Relaxed surfaces of Li5MgMn2N3S (Pc)

Miller indices refer to the conventional cell with roughly a = 10.3 Å, b = 5.1 Å, c = 5.1 Å, beta = 89.5°. A slab's termination, or an adsorbate's site, needn't be the most stable one. Unless it was free, the lattice is the bulk crystal's, which may come from another functional.

A (010) slab (30 Li, 6 Mg, 12 Mn, 18 N and 6 S atoms, net moment 2 μB), relaxed in r2SCAN with the first 32 atoms held:
72
Lattice="5.2054 0 0 0.3454 10.411 0 0 0 29.5229" pbc="T T F"
Li 0.857 0.088 11.935
Li 4.022 3.158 12.097
Li 2.253 8.279 12.069
Mn 1.564 5.677 12.293
Mn 4.166 5.677 12.315
Li 1.419 3.158 12.511
Li 4.855 8.279 12.538
Li 3.459 0.088 12.672
N 2.868 4.407 13.419
S 5.158 1.526 13.549
N 3.133 9.001 13.725
N 0.296 6.506 13.761
Li 3.231 2.652 14.322
Mg 1.705 7.864 14.73
Li 1.849 10.329 14.667
Mn 1.599 5.145 14.875
Mn 4.202 5.145 14.866
Mg 4.307 7.864 15.011
Li 4.452 10.329 15.073
Li 0.629 2.652 15.418
N 2.899 6.506 15.98
N 0.53 9.001 16.015
S 2.556 1.526 16.192
N 0.266 4.407 16.321
Li 0.857 0.088 17.068
Li 4.022 3.158 17.23
Li 2.253 8.279 17.202
Mn 1.564 5.677 17.426
Mn 4.166 5.677 17.448
Li 1.419 3.158 17.644
Li 4.855 8.279 17.671
Li 3.459 0.088 17.805
Li 1.226 3.189 7.256
Li 4.126 8.035 7.49
Li 3.192 0.153 7.554
Mn 1.594 5.79 7.633
Mn 4.229 5.334 7.661
S 0.048 1.385 8.037
N 2.67 4.311 8.05
N 5.362 6.757 8.437
N 3.175 9.135 8.723
Li 3.484 2.696 8.821
Li 1.514 0.029 9.484
Mg 1.665 8.017 9.467
Li 4.501 10.385 9.823
Mn 2.925 5.212 9.853
Mn 0.375 5.415 9.905
Mg 4.267 7.965 9.977
Li 0.707 2.719 10.055
S 2.626 1.654 10.901
N 0.539 9.041 10.897
N 2.928 6.692 11.07
N 0.266 4.349 11.406
N 2.825 4.45 18.559
S 5.193 1.507 18.741
N 0.22 6.53 18.806
N 3.154 9.01 18.809
Li 3.458 2.744 19.74
Mg 1.686 7.893 19.656
Li 1.936 10.348 19.84
Mn 3.809 5.256 19.934
Mn 1.255 5.163 20.017
Mg 4.265 7.896 20.217
Li 4.52 10.358 20.375
Li 0.659 2.516 20.792
N 4.866 4.199 20.81
N 2.748 6.413 20.799
N 0.619 8.901 21.065
S 2.58 1.487 21.67
Li 1.504 7.422 22.027
Li 3.537 3.591 22.099
Li 1.319 10.209 22.223

A (010) slab (30 Li, 6 Mg, 12 Mn, 18 N and 6 S atoms), relaxed in r2SCAN with the first 32 atoms held:
72
Lattice="5.2054 0 0 0.3454 10.411 0 0 0 29.7406" pbc="T T F"
Li 0.857 0.088 11.935
Li 4.022 3.158 12.097
Li 2.253 8.279 12.069
Mn 1.564 5.677 12.293
Mn 4.166 5.677 12.315
Li 1.419 3.158 12.511
Li 4.855 8.279 12.538
Li 3.459 0.088 12.672
N 2.868 4.407 13.419
S 5.158 1.526 13.549
N 3.133 9.001 13.725
N 0.296 6.506 13.761
Li 3.231 2.652 14.322
Mg 1.705 7.864 14.73
Li 1.849 10.329 14.667
Mn 1.599 5.145 14.875
Mn 4.202 5.145 14.866
Mg 4.307 7.864 15.011
Li 4.452 10.329 15.073
Li 0.629 2.652 15.418
N 2.899 6.506 15.98
N 0.53 9.001 16.015
S 2.556 1.526 16.192
N 0.266 4.407 16.321
Li 0.857 0.088 17.068
Li 4.022 3.158 17.23
Li 2.253 8.279 17.202
Mn 1.564 5.677 17.426
Mn 4.166 5.677 17.448
Li 1.419 3.158 17.644
Li 4.855 8.279 17.671
Li 3.459 0.088 17.805
Li 1.127 3.237 7.404
Mn 1.202 5.954 7.536
Li 3.77 10.39 7.525
Li 3.711 7.683 7.58
S 5.003 1.586 8.141
N 3.089 9.15 8.743
N 1.888 4.413 8.783
N 4.998 6.546 8.79
Li 3.26 2.852 9.143
Mn 3.275 5.651 9.294
Li 1.462 0.113 9.377
Mg 1.571 8.045 9.52
Li 4.067 0.079 9.892
Mn 0.673 5.275 9.937
Li 0.793 2.791 10.011
Mg 4.193 8.068 10.042
N 2.793 6.588 10.924
N 0.473 9.072 10.941
S 2.539 1.6 11.016
N 0.247 4.364 11.457
N 2.797 4.379 18.561
S 5.209 1.555 18.824
N 0.286 6.496 18.849
N 3.169 9.004 18.807
Li 3.191 2.581 19.579
Mg 1.754 7.849 19.71
Mn 4.129 5.125 19.851
Li 1.936 10.308 19.867
Mn 1.519 5.159 20.128
Mg 4.332 7.916 20.151
Li 4.532 10.365 20.399
Li 0.765 2.647 20.857
N 2.918 6.512 20.977
N 0.648 8.898 21.081
N 5.227 4.409 21.399
S 2.607 1.389 21.654
Li 1.646 7.548 22.116
Li 3.893 3.183 22.237
Mn 4.254 5.858 22.196
Li 1.273 10.231 22.257

A (11-1) slab (40 Li, 8 Mg, 16 Mn, 24 N and 8 S atoms, net moment 0.4 μB), relaxed in r2SCAN with the first 35 atoms held:
96
Lattice="7.3105 0 0 -3.3581 11.1166 0 0 0 27.7265" pbc="T T F"
Li 4.92 1.524 11.331
Li -0.918 4.424 11.279
Mn -0.609 7.133 11.405
N 3.034 0.293 11.828
N 6.495 0.362 12.013
Li 2.77 5.28 12.124
Mg 1.415 10.312 12.142
Li 2.773 2.124 12.447
S 0.997 3.651 12.425
S 4.598 3.67 12.476
Li -2.113 10.929 12.607
Mn -2.447 8.267 12.917
Mn 1.238 7.776 13.123
N 3.164 7.033 13.245
Li 6.488 2.266 13.313
N -0.727 7.117 13.469
Li 4.913 5.818 13.56
Li 0.165 5.338 13.721
Li 3.427 0.336 14.006
Mg 3.071 11.023 14.041
N 1.388 9.647 14.237
N -2.511 9.733 14.468
Li 4.109 2.948 14.65
Mn -0.579 8.902 14.614
Li 2.788 5.706 14.701
Li 1.316 2.805 14.754
Mn 3.098 8.414 14.828
N 6.741 1.574 15.251
N 2.891 1.643 15.435
Li -0.834 6.561 15.547
Mg 1.169 0.476 15.565
S 4.703 4.932 15.848
Li -0.831 3.405 15.87
S 0.994 4.951 15.899
Li 4.951 1.094 16.03
Mg 2.97 8.564 7.217
Li 0.076 8.975 7.284
Li 2.808 3.045 7.699
N 1.289 7.41 7.728
N 4.649 7.198 7.81
Li 1.244 0.166 7.895
Mn -0.671 6.679 7.905
Li 4.358 0.122 8.019
Mn 2.932 6.157 8.091
N 3.255 10.172 8.394
N -0.573 10.204 8.602
Li -0.875 3.892 8.676
Li 6.475 0.943 8.777
S 4.642 2.348 8.804
S 0.981 2.393 8.828
Mg -2.319 9.036 8.778
Li 1.535 9.314 9.227
Mn 4.832 6.443 9.745
Mn 1.155 6.845 9.68
Li 2.81 0.977 9.821
N -0.555 5.69 9.776
Li 1.252 4.405 10.125
N 2.884 5.779 10.075
Li 3.804 3.986 10.253
Mg -0.629 9.75 10.636
Li 3.619 10.255 10.564
N -2.315 8.375 10.829
N 1.1 8.431 11.063
Li 0.416 1.66 11.17
Mn 3.051 7.631 11.236
Mn 1.302 9.485 16.35
Mn -2.399 9.054 16.539
N -0.448 8.311 16.631
Li 2.882 3.603 16.764
N 2.977 8.305 16.83
Li 1.26 7.024 16.998
Li 4.062 6.622 17.231
Li -0.196 1.649 17.379
Mg 2.83 1.251 17.474
N -2.256 10.878 17.623
N 1.194 11.041 17.863
Mn -0.522 9.873 18.035
Li 5.03 4.175 18.126
Li 0.636 4.306 18.101
Mn 3.102 10.291 18.068
Li -0.733 7.409 18.492
N 3.106 2.867 18.658
N -0.688 2.997 18.74
Li 2.813 7.806 18.739
Mg 4.924 1.908 19.04
Li 1.199 2.403 19.403
Li 2.987 4.568 19.611
S 1.149 6.18 19.621
S 4.76 6.246 19.617
Mn -2.368 9.793 19.835
N -0.553 9.182 19.858
N 3.062 9.394 19.904
Mn 1.225 9.924 19.898
Li -0.768 4.558 19.984
Li -0.557 7.49 20.756
Li 3.097 7.629 20.883
